Relaxed structures from a DFT study of Mn substituting for Si at the (011) twin boundary in C54 TiSi2

They can include metastable forms and reference structures, such as a clean host or a free molecule. Learned potentials proposed many of the starting structures, and made any amorphous part.

A periodic cell (MnSi127Ti64, net moment 2.5 μB), relaxed in r2SCAN with the first 40 atoms held:
192
Lattice="9.5577 5.9227 0 -9.5577 5.9227 0 0 0 23.9105" pbc="T T T"
Ti -0.637 1.711 0
Ti -4.143 4.672 0
Ti 0.637 4.673 0
Ti 5.416 4.672 0
Ti -5.416 7.634 0
Ti -0.637 7.634 0
Ti 4.142 7.634 0
Ti 0.637 10.595 0
Si -3 2.649 1.154
Si 1.779 2.649 1.154
Si -6.558 5.611 1.154
Si -1.779 5.611 1.154
Si 3 5.611 1.154
Si 7.779 5.611 1.154
Si -3 8.572 1.154
Si 1.779 8.572 1.154
Si 0.604 0.649 1.992
Si -5.383 3.61 1.992
Si -0.604 3.61 1.992
Si 4.175 3.611 1.992
Si -4.175 6.572 1.992
Si 0.604 6.572 1.992
Si 5.383 6.572 1.992
Si -0.604 9.533 1.992
Si 0.604 0.649 21.918
Si -5.383 3.61 21.918
Si -0.604 3.61 21.918
Si 4.175 3.611 21.918
Si -4.175 6.572 21.918
Si 0.604 6.572 21.918
Si 5.383 6.572 21.918
Si -0.604 9.533 21.918
Si -3 2.649 22.756
Si 1.779 2.649 22.756
Si -6.558 5.611 22.756
Si -1.779 5.611 22.756
Si 3 5.611 22.756
Si 7.779 5.611 22.756
Si -3 8.572 22.756
Si 1.779 8.572 22.756
Ti -1.778 1.574 3.023
Ti -3.003 4.535 3.021
Ti 1.778 4.537 3.03
Ti 6.557 4.536 3.028
Ti -6.56 7.497 3.029
Ti -1.781 7.498 3.027
Ti 2.997 7.498 3.028
Ti 1.775 10.455 3.025
Si 0.59 2.504 3.975
Si -5.373 5.465 3.971
Si -0.595 5.467 3.976
Si 4.187 5.469 3.974
Si -4.194 8.433 3.981
Si 0.581 8.43 3.985
Si 5.365 8.432 3.974
Si -0.588 11.39 3.98
Si -1.791 3.515 5.007
Si 2.988 3.518 5.028
Si -7.778 6.474 5.025
Si -2.999 6.477 5.016
Si 1.783 6.483 5.027
Si 6.563 6.487 5.014
Si -1.792 9.446 5.027
Si 2.981 9.446 5.023
Ti -0.594 1.483 5.969
Ti -4.193 4.441 5.969
Ti 0.594 4.436 5.97
Ti 5.371 4.45 5.978
Ti -5.385 7.393 5.971
Ti -0.605 7.405 5.991
Ti 4.174 7.41 5.968
Ti 0.58 10.36 6.002
Si -2.995 2.411 6.916
Si 1.785 2.392 6.933
Si -1.796 5.337 6.903
Si -6.577 5.358 6.938
Si 2.99 5.363 6.931
Si 7.769 5.385 6.923
Si -3.011 8.319 6.909
Si 1.787 8.319 6.928
Si 0.568 0.452 7.99
Si -5.372 3.413 7.978
Si -0.584 3.417 7.965
Si 4.192 3.406 7.982
Si -4.21 6.379 7.983
Si 0.602 6.374 7.981
Si 5.359 6.408 7.958
Si -0.652 9.352 8.052
Ti -1.786 7.215 8.844
Ti -1.789 1.415 8.913
Ti -3.002 4.349 8.926
Ti 1.787 4.335 8.925
Ti 6.527 4.393 8.875
Ti -6.556 7.306 8.938
Ti 2.983 7.312 8.937
Ti 1.768 10.256 8.928
Si -0.635 11.225 9.947
Si 0.6 2.313 9.964
Si -0.588 5.243 9.967
Si -5.387 5.26 9.965
Si 4.184 5.272 9.951
Si 0.567 8.186 9.982
Si 5.388 8.221 9.968
Si -4.095 8.251 9.986
Mn -1.697 9.119 10.683
Si -1.784 3.27 10.809
Si 3.021 3.273 10.801
Si -7.799 6.224 10.794
Si -2.96 6.24 10.812
Si 1.782 6.208 10.812
Si 6.604 6.188 10.793
Si 2.989 9.19 10.809
Ti -0.635 1.249 11.964
Ti -4.143 4.204 11.957
Ti 0.641 4.194 11.971
Ti 5.43 4.201 11.958
Ti -0.629 7.083 12.018
Ti -5.408 7.158 11.951
Ti 4.144 7.16 11.959
Ti 0.612 10.131 11.956
Si -1.758 9.203 13.039
Si -1.781 3.264 13.116
Si 3.006 3.261 13.112
Si -7.779 6.223 13.111
Si -3.003 6.223 13.122
Si 1.79 6.217 13.125
Si 6.564 6.231 13.108
Si 2.999 9.181 13.115
Si -4.162 8.225 13.948
Si 0.607 2.297 13.961
Si -0.593 5.24 13.987
Si -5.384 5.261 13.95
Si 4.181 5.261 13.956
Si 0.597 8.224 13.966
Si 5.386 8.223 13.952
Si -0.603 11.183 13.966
Ti -1.776 1.38 14.989
Ti -2.998 4.335 14.993
Ti 1.787 4.33 14.994
Ti 6.572 4.334 14.976
Ti -6.554 7.3 14.984
Ti -1.771 7.299 14.986
Ti 3.006 7.303 14.989
Ti 1.784 10.259 14.992
Si 0.593 0.443 15.939
Si -5.364 3.408 15.941
Si -0.585 3.401 15.947
Si 4.199 3.404 15.935
Si -4.185 6.369 15.937
Si 0.6 6.365 15.944
Si 5.376 6.365 15.937
Si -0.585 9.33 15.937
Si -2.988 2.394 16.983
Si 1.793 2.393 16.983
Si -6.562 5.355 16.985
Si -1.783 5.356 16.984
Si 2.997 5.353 16.985
Si 7.773 5.355 16.981
Si -2.985 8.318 16.977
Si 1.793 8.319 16.985
Ti -0.591 1.47 17.94
Ti -4.179 4.438 17.935
Ti 0.601 4.436 17.938
Ti 5.38 4.436 17.933
Ti -5.37 7.396 17.937
Ti -0.592 7.395 17.938
Ti 4.187 7.395 17.938
Ti 0.6 10.361 17.936
Si -1.783 3.514 18.892
Si 2.995 3.514 18.891
Si -7.766 6.479 18.89
Si -2.987 6.48 18.888
Si 1.792 6.479 18.889
Si 6.57 6.477 18.888
Si -1.784 9.439 18.889
Si 2.995 9.438 18.892
Si 0.593 2.503 19.934
Si -5.365 5.467 19.932
Si -0.588 5.466 19.932
Si 4.192 5.465 19.932
Si -4.187 8.428 19.932
Si 0.592 8.428 19.933
Si 5.371 8.426 19.933
Si -0.588 11.388 19.933
Ti -1.777 1.573 20.884
Ti -2.999 4.533 20.885
Ti 1.78 4.532 20.885
Ti 6.559 4.532 20.884
Ti -6.555 7.496 20.883
Ti -1.776 7.496 20.884
Ti 3.003 7.496 20.884
Ti 1.78 10.456 20.886

A periodic cell (MnSi127Ti64, net moment 2.8 μB), relaxed in r2SCAN with the first 40 atoms held:
192
Lattice="9.5577 5.9227 0 -9.5577 5.9227 0 0 0 23.9105" pbc="T T T"
Ti -0.637 1.711 0
Ti -4.143 4.672 0
Ti 0.637 4.673 0
Ti 5.416 4.672 0
Ti -5.416 7.634 0
Ti -0.637 7.634 0
Ti 4.142 7.634 0
Ti 0.637 10.595 0
Si -3 2.649 1.154
Si 1.779 2.649 1.154
Si -6.558 5.611 1.154
Si -1.779 5.611 1.154
Si 3 5.611 1.154
Si 7.779 5.611 1.154
Si -3 8.572 1.154
Si 1.779 8.572 1.154
Si 0.604 0.649 1.992
Si -5.383 3.61 1.992
Si -0.604 3.61 1.992
Si 4.175 3.611 1.992
Si -4.175 6.572 1.992
Si 0.604 6.572 1.992
Si 5.383 6.572 1.992
Si -0.604 9.533 1.992
Si 0.604 0.649 21.918
Si -5.383 3.61 21.918
Si -0.604 3.61 21.918
Si 4.175 3.611 21.918
Si -4.175 6.572 21.918
Si 0.604 6.572 21.918
Si 5.383 6.572 21.918
Si -0.604 9.533 21.918
Si -3 2.649 22.756
Si 1.779 2.649 22.756
Si -6.558 5.611 22.756
Si -1.779 5.611 22.756
Si 3 5.611 22.756
Si 7.779 5.611 22.756
Si -3 8.572 22.756
Si 1.779 8.572 22.756
Ti -1.777 1.576 3.024
Ti -3.002 4.536 3.024
Ti 1.776 4.536 3.025
Ti 6.557 4.536 3.026
Ti -6.558 7.497 3.028
Ti -1.78 7.498 3.029
Ti 2.998 7.5 3.026
Ti 1.778 10.457 3.026
Si 0.589 2.509 3.976
Si -5.369 5.464 3.976
Si -0.592 5.471 3.978
Si 4.184 5.473 3.969
Si -4.189 8.429 3.979
Si 0.586 8.429 3.981
Si 5.367 8.433 3.975
Si -0.592 11.388 3.976
Si -1.793 3.521 5.016
Si 2.99 3.524 5.018
Si -7.774 6.478 5.021
Si -2.991 6.481 5.021
Si 1.785 6.482 5.023
Si 6.567 6.49 5.013
Si -1.795 9.437 5.025
Si 2.988 9.442 5.021
Ti -0.596 1.485 5.97
Ti 0.593 4.442 5.975
Ti -4.187 4.451 5.985
Ti 5.373 4.455 5.955
Ti -5.38 7.396 5.969
Ti -0.601 7.403 5.984
Ti 4.176 7.402 5.966
Ti 0.595 10.359 5.974
Si -2.993 2.405 6.925
Si 1.788 2.41 6.926
Si -6.572 5.359 6.934
Si -1.794 5.366 6.937
Si 2.992 5.353 6.935
Si 7.776 5.369 6.903
Si 1.786 8.319 6.936
Si -3.022 8.353 6.981
Si 5.358 6.387 7.95
Si 0.583 0.451 7.977
Si -5.375 3.406 7.972
Si -0.592 3.41 7.974
Si 4.206 3.424 7.97
Si -4.192 6.397 8.005
Si 0.589 6.366 7.984
Si -0.594 9.346 7.983
Ti -1.781 1.374 8.92
Ti -3.002 4.331 8.927
Ti 1.773 4.339 8.942
Ti 6.577 4.404 8.887
Ti -6.592 7.291 8.907
Ti -1.764 7.284 8.928
Ti 2.999 7.299 8.931
Ti 1.775 10.263 8.933
Si 4.204 5.246 9.949
Mn -4.202 8.193 9.896
Si 0.613 2.294 9.973
Si -5.359 5.298 9.993
Si -0.618 5.255 9.983
Si 0.586 8.233 9.974
Si 5.375 8.222 9.963
Si -0.625 11.159 9.971
Si 3.107 3.234 10.777
Si -1.784 3.252 10.807
Si -7.781 6.213 10.816
Si -3.044 6.225 10.815
Si 1.774 6.227 10.804
Si 6.559 6.234 10.81
Si -1.904 9.134 10.797
Si 3.002 9.188 10.804
Ti -0.635 1.234 11.963
Ti -4.145 4.169 11.977
Ti 0.643 4.19 11.953
Ti 5.419 4.216 11.984
Ti -5.432 7.099 12.025
Ti -0.629 7.155 11.97
Ti 4.141 7.157 11.962
Ti 0.625 10.109 11.963
Si -1.78 3.259 13.115
Si 3.009 3.26 13.111
Si -7.801 6.212 13.125
Si -3.004 6.201 13.124
Si 1.78 6.22 13.111
Si 6.563 6.228 13.12
Si -1.772 9.184 13.111
Si 2.988 9.174 13.114
Si 0.602 2.298 13.956
Si -5.382 5.23 13.981
Si -0.6 5.253 13.953
Si 4.169 5.265 13.962
Si -4.171 8.217 13.966
Si 0.6 8.215 13.961
Si 5.376 8.214 13.964
Si -0.61 11.178 13.956
Ti -1.779 1.376 14.993
Ti -3 4.325 14.998
Ti 1.78 4.332 14.988
Ti 6.557 4.333 14.991
Ti -6.557 7.291 14.985
Ti -1.779 7.295 14.985
Ti 2.997 7.295 14.993
Ti 1.775 10.251 14.994
Si 0.589 0.44 15.94
Si -5.37 3.396 15.949
Si -0.59 3.403 15.942
Si 4.187 3.399 15.942
Si -4.186 6.36 15.945
Si 0.589 6.362 15.941
Si 5.367 6.362 15.945
Si -0.591 9.325 15.942
Si -2.993 2.39 16.987
Si 1.788 2.389 16.982
Si -6.567 5.35 16.986
Si 2.99 5.35 16.986
Si -1.787 5.35 16.986
Si 7.769 5.35 16.986
Si -2.99 8.314 16.983
Si 1.786 8.313 16.986
Ti -0.596 1.468 17.939
Ti -4.183 4.434 17.939
Ti 0.596 4.434 17.936
Ti 5.374 4.434 17.936
Ti -5.374 7.391 17.94
Ti -0.596 7.391 17.94
Ti 4.182 7.389 17.943
Ti 0.595 10.358 17.936
Si -1.786 3.512 18.892
Si 2.992 3.513 18.892
Si -7.769 6.477 18.89
Si -2.99 6.476 18.891
Si 1.787 6.475 18.892
Si 6.566 6.475 18.891
Si -1.787 9.436 18.892
Si 2.992 9.434 18.893
Si 0.59 2.502 19.934
Si -5.369 5.464 19.935
Si -0.589 5.463 19.934
Si 4.189 5.463 19.934
Si -4.188 8.425 19.934
Si 0.59 8.426 19.934
Si 5.37 8.425 19.935
Si -0.59 11.386 19.934
Ti -1.778 1.572 20.884
Ti -3 4.531 20.886
Ti 1.779 4.531 20.886
Ti 6.558 4.531 20.886
Ti -6.557 7.495 20.884
Ti -1.778 7.495 20.884
Ti 3.001 7.495 20.884
Ti 1.778 10.454 20.886

A slab (MnSi127Ti64, net moment 1.7 μB), relaxed in r2SCAN with the first 40 atoms held:
192
Lattice="9.5577 5.9227 0 -9.5577 5.9227 0 0 0 36.36" pbc="T T F"
Si 0.636 0.672 14.702
Si -5.349 3.63 14.705
Si -0.57 3.63 14.705
Si 4.209 3.63 14.705
Si -4.143 6.595 14.702
Si 0.636 6.595 14.702
Si 5.415 6.595 14.702
Si -0.57 9.553 14.705
Si -2.964 2.669 15.547
Si 1.815 2.669 15.547
Si -6.527 5.633 15.548
Si -1.748 5.633 15.548
Si 3.031 5.633 15.548
Si 7.81 5.633 15.548
Si -2.964 8.592 15.547
Si 1.815 8.592 15.547
Ti -0.604 1.732 16.701
Ti -4.108 4.691 16.7
Ti 0.671 4.692 16.7
Ti 5.45 4.691 16.7
Ti -5.383 7.656 16.701
Ti -0.604 7.655 16.701
Ti 4.175 7.655 16.701
Ti 0.671 10.614 16.7
Si -2.963 2.673 17.856
Si 1.816 2.673 17.856
Si -6.526 5.635 17.856
Si -1.747 5.635 17.856
Si 3.032 5.635 17.856
Si 7.811 5.635 17.856
Si -2.963 8.596 17.856
Si 1.816 8.596 17.856
Si 0.637 0.671 18.694
Si -5.348 3.632 18.695
Si -0.569 3.632 18.695
Si 4.21 3.632 18.695
Si -4.142 6.594 18.694
Si 0.637 6.594 18.694
Si 5.416 6.594 18.694
Si -0.569 9.555 18.695
Si -0.215 3.079 6.499
Si 4.565 3.078 6.499
Si -0.214 9.001 6.499
Si 4.565 9.001 6.498
Si -5.43 5.34 6.906
Si -0.651 5.341 6.906
Si 4.128 5.341 6.906
Si -0.651 11.263 6.906
Ti -2.95 4.286 7.746
Ti 1.828 4.286 7.747
Ti 6.607 4.286 7.747
Ti 1.829 10.209 7.747
Ti -1.768 1.413 7.801
Ti -6.546 7.336 7.801
Ti -1.768 7.336 7.801
Ti 3.011 7.336 7.801
Si -8.889 6.335 8.734
Si -4.111 6.335 8.734
Si 0.668 6.335 8.734
Si 5.447 6.335 8.734
Si -5.333 3.397 8.818
Si -0.554 3.397 8.818
Si 4.225 3.397 8.818
Si -0.554 9.32 8.818
Si -2.967 2.441 9.727
Si 1.812 2.441 9.727
Si -6.502 5.354 9.726
Si -1.723 5.354 9.726
Si 3.056 5.354 9.726
Si 7.835 5.354 9.726
Si -2.967 8.364 9.727
Si 1.812 8.363 9.727
Ti -0.564 1.477 10.703
Ti -4.131 4.471 10.728
Ti 0.648 4.471 10.729
Ti 5.426 4.471 10.728
Ti -5.343 7.4 10.703
Ti -0.564 7.4 10.704
Ti 4.215 7.4 10.704
Ti 0.648 10.394 10.728
Si -1.753 3.527 11.686
Si 3.026 3.527 11.686
Si -7.726 6.507 11.668
Si -2.947 6.507 11.668
Si 1.831 6.507 11.668
Si 6.61 6.507 11.668
Si -1.753 9.45 11.686
Si 3.026 9.45 11.686
Si 0.621 2.517 12.719
Si -5.333 5.48 12.723
Si -0.554 5.48 12.723
Si 4.224 5.481 12.723
Si -4.157 8.44 12.719
Si 0.622 8.44 12.719
Si 5.4 8.44 12.719
Si -0.554 11.403 12.723
Ti -1.749 1.593 13.671
Ti -2.965 4.554 13.672
Ti 1.814 4.554 13.672
Ti 6.593 4.554 13.672
Ti -6.528 7.516 13.671
Ti -1.749 7.516 13.671
Ti 3.03 7.516 13.671
Ti 1.814 10.476 13.673
Ti -1.743 1.592 19.728
Ti -2.967 4.555 19.73
Ti 1.811 4.555 19.725
Ti 6.593 4.556 19.727
Ti -6.525 7.518 19.731
Ti -1.745 7.521 19.731
Ti 3.035 7.517 19.725
Ti 1.813 10.479 19.728
Si 0.619 2.527 20.686
Si -5.335 5.489 20.682
Si -0.56 5.486 20.678
Si 4.224 5.488 20.678
Si 0.624 8.449 20.683
Si 5.402 8.448 20.679
Si -4.154 8.455 20.682
Si -0.55 11.409 20.687
Si -1.753 3.533 21.725
Si 3.021 3.547 21.72
Si -7.741 6.498 21.725
Si -2.957 6.497 21.724
Si 1.82 6.492 21.711
Si 6.604 6.502 21.725
Si -1.755 9.466 21.733
Si 3.024 9.457 21.721
Ti -0.555 1.492 22.7
Ti -4.147 4.457 22.676
Ti 0.621 4.463 22.675
Ti 5.406 4.472 22.683
Ti -5.342 7.429 22.674
Ti -0.564 7.413 22.678
Ti 4.216 7.417 22.673
Ti 0.628 10.379 22.698
Si -2.953 2.422 23.64
Si 1.819 2.439 23.627
Si -6.525 5.386 23.623
Si -1.758 5.373 23.64
Si 3.007 5.391 23.638
Si 7.791 5.38 23.639
Si -2.958 8.343 23.634
Si 1.822 8.311 23.611
Si 0.675 0.46 24.737
Si -5.33 3.437 24.679
Si -0.549 3.435 24.69
Si 4.224 3.458 24.675
Si -4.159 6.383 24.673
Si 0.619 6.375 24.679
Si 5.396 6.39 24.682
Si -0.586 9.356 24.696
Ti -1.759 1.415 25.641
Ti -2.966 4.348 25.65
Ti -1.753 7.305 25.633
Ti -6.509 7.371 25.588
Ti 1.813 10.169 25.564
Ti 1.824 4.347 25.664
Ti 6.603 4.35 25.652
Ti 3.011 7.352 25.657
Si 0.681 2.285 26.597
Si -5.423 5.329 26.604
Si 4.182 5.303 26.632
Si -4.124 8.226 26.611
Si -0.57 11.191 26.65
Si -0.564 5.288 26.681
Si 0.616 8.208 26.673
Si 5.403 8.258 26.664
Mn -7.809 6.066 27.42
Si -2.955 6.254 27.535
Si 6.553 6.268 27.534
Si 3.044 3.22 27.633
Si -1.744 3.332 27.63
Si 1.804 6.233 27.565
Si -1.76 9.156 27.608
Si 2.963 9.299 27.722
Ti -0.654 1.282 28.534
Ti 5.383 4.263 28.549
Ti 0.699 4.138 28.576
Ti -4.275 4.331 28.615
Ti -0.596 7.118 28.642
Ti -5.252 7.165 28.649
Ti 4.155 7.171 28.607
Ti 0.493 10.177 28.736
Si 1.799 1.667 29.258
Si -3.091 2.273 29.409
Si -6.749 5.182 29.514
Si 1.711 8.165 29.489
Si -2.99 8.282 29.537
Si 7.004 5.93 29.834
Si 2.13 5.908 29.88
Si -2.685 5.996 29.861

A slab (MnSi127Ti64, net moment 2.5 μB), relaxed in r2SCAN with the first 40 atoms held:
192
Lattice="9.5577 5.9227 0 -9.5577 5.9227 0 0 0 36.36" pbc="T T F"
Si 0.636 0.672 14.702
Si -5.349 3.63 14.705
Si -0.57 3.63 14.705
Si 4.209 3.63 14.705
Si -4.143 6.595 14.702
Si 0.636 6.595 14.702
Si 5.415 6.595 14.702
Si -0.57 9.553 14.705
Si -2.964 2.669 15.547
Si 1.815 2.669 15.547
Si -6.527 5.633 15.548
Si -1.748 5.633 15.548
Si 3.031 5.633 15.548
Si 7.81 5.633 15.548
Si -2.964 8.592 15.547
Si 1.815 8.592 15.547
Ti -0.604 1.732 16.701
Ti -4.108 4.691 16.7
Ti 0.671 4.692 16.7
Ti 5.45 4.691 16.7
Ti -5.383 7.656 16.701
Ti -0.604 7.655 16.701
Ti 4.175 7.655 16.701
Ti 0.671 10.614 16.7
Si -2.963 2.673 17.856
Si 1.816 2.673 17.856
Si -6.526 5.635 17.856
Si -1.747 5.635 17.856
Si 3.032 5.635 17.856
Si 7.811 5.635 17.856
Si -2.963 8.596 17.856
Si 1.816 8.596 17.856
Si 0.637 0.671 18.694
Si -5.348 3.632 18.695
Si -0.569 3.632 18.695
Si 4.21 3.632 18.695
Si -4.142 6.594 18.694
Si 0.637 6.594 18.694
Si 5.416 6.594 18.694
Si -0.569 9.555 18.695
Si -0.214 3.077 6.498
Si 4.566 3.078 6.498
Si -0.214 9 6.498
Si 4.566 9.001 6.498
Si -5.43 5.34 6.906
Si -0.65 5.34 6.906
Si 4.127 5.34 6.906
Si -0.65 11.263 6.905
Ti -2.95 4.286 7.747
Ti 1.828 4.286 7.746
Ti 6.608 4.286 7.747
Ti 1.829 10.208 7.746
Ti -1.767 1.413 7.801
Ti -6.546 7.336 7.801
Ti -1.767 7.336 7.801
Ti 3.012 7.336 7.801
Si -8.889 6.335 8.734
Si -4.111 6.335 8.734
Si 0.668 6.335 8.734
Si 5.447 6.335 8.734
Si -5.333 3.397 8.818
Si -0.554 3.397 8.818
Si 4.225 3.397 8.818
Si -0.554 9.319 8.818
Si -2.967 2.441 9.727
Si 1.812 2.441 9.727
Si -6.502 5.354 9.725
Si -1.723 5.354 9.726
Si 3.056 5.354 9.726
Si 7.835 5.354 9.726
Si -2.967 8.364 9.727
Si 1.812 8.363 9.727
Ti -0.564 1.477 10.703
Ti -4.131 4.471 10.728
Ti 0.648 4.471 10.728
Ti 5.426 4.471 10.728
Ti -5.343 7.4 10.703
Ti -0.564 7.4 10.704
Ti 4.215 7.4 10.703
Ti 0.648 10.394 10.728
Si -1.753 3.527 11.686
Si 3.026 3.527 11.686
Si -7.726 6.507 11.668
Si -2.948 6.507 11.669
Si 1.831 6.507 11.668
Si 6.61 6.507 11.668
Si -1.753 9.45 11.686
Si 3.026 9.45 11.686
Si 0.621 2.517 12.719
Si -5.333 5.481 12.723
Si -0.554 5.48 12.723
Si 4.224 5.48 12.723
Si -4.157 8.44 12.718
Si 0.622 8.441 12.719
Si 5.4 8.44 12.719
Si -0.554 11.403 12.723
Ti -1.749 1.593 13.671
Ti -2.965 4.554 13.672
Ti 1.814 4.554 13.672
Ti 6.593 4.554 13.672
Ti -6.528 7.516 13.67
Ti -1.749 7.516 13.671
Ti 3.03 7.516 13.671
Ti 1.814 10.477 13.672
Ti -1.745 1.595 19.73
Ti -2.967 4.556 19.726
Ti 1.813 4.556 19.729
Ti 6.591 4.557 19.727
Ti -6.524 7.519 19.727
Ti -1.746 7.517 19.728
Ti 3.034 7.517 19.729
Ti 1.812 10.479 19.728
Si 0.623 2.53 20.684
Si -5.335 5.489 20.679
Si -0.557 5.488 20.683
Si 4.225 5.487 20.683
Si 0.622 8.45 20.683
Si -4.157 8.453 20.685
Si 5.402 8.45 20.682
Si -0.558 11.411 20.68
Si -1.76 3.538 21.726
Si 3.021 3.542 21.728
Si -7.736 6.497 21.718
Si -2.961 6.498 21.72
Si 1.823 6.5 21.725
Si 6.598 6.5 21.726
Si -1.758 9.462 21.724
Si 3.024 9.464 21.721
Ti -0.566 1.492 22.674
Ti -4.152 4.458 22.675
Ti 0.624 4.462 22.683
Ti 5.404 4.459 22.689
Ti -5.345 7.421 22.681
Ti -0.564 7.422 22.682
Ti 4.217 7.424 22.679
Ti 0.63 10.382 22.674
Si -2.954 2.426 23.648
Si 1.812 2.418 23.631
Si -6.539 5.38 23.633
Si -1.762 5.376 23.635
Si 3.019 5.391 23.644
Si 7.8 5.384 23.641
Si -2.957 8.341 23.629
Si 1.828 8.35 23.636
Si 0.626 0.453 24.664
Si -5.33 3.443 24.682
Si -0.568 3.421 24.683
Si 4.215 3.428 24.685
Si -4.156 6.374 24.667
Si 0.639 6.386 24.668
Si 5.405 6.386 24.679
Si -0.555 9.353 24.673
Ti 1.814 4.337 25.644
Ti 6.6 4.353 25.641
Ti -6.534 7.315 25.615
Ti -1.739 7.322 25.616
Ti 3.032 7.354 25.646
Ti 1.83 10.268 25.647
Ti -1.762 1.394 25.655
Ti -2.951 4.36 25.665
Si 0.649 2.289 26.62
Si -0.568 5.272 26.607
Si 4.207 5.313 26.633
Si -4.13 8.224 26.602
Si 5.415 8.258 26.616
Si -0.579 11.206 26.614
Si -5.344 5.321 26.664
Si 0.643 8.246 26.669
Si -7.729 6.259 27.549
Si -2.936 6.296 27.528
Si 1.832 6.252 27.522
Si 3.03 3.259 27.591
Si -1.719 9.202 27.627
Si -1.736 3.297 27.67
Si 6.569 6.284 27.684
Si 3.032 9.26 27.66
Ti 0.653 4.235 28.532
Ti 5.398 4.194 28.537
Ti -0.543 1.228 28.626
Ti -4.087 4.284 28.598
Ti -0.564 7.052 28.612
Ti -5.298 7.214 28.636
Ti 4.172 7.246 28.588
Ti 0.534 10.224 28.64
Si -2.938 2.071 29.437
Si 1.798 2.272 29.492
Si 7.668 5.108 29.528
Si 1.653 8.201 29.452
Si -7.302 5.909 29.831
Si 2.145 5.965 29.848
Si -2.927 6.28 29.865
Mn -2.452 8.672 29.929
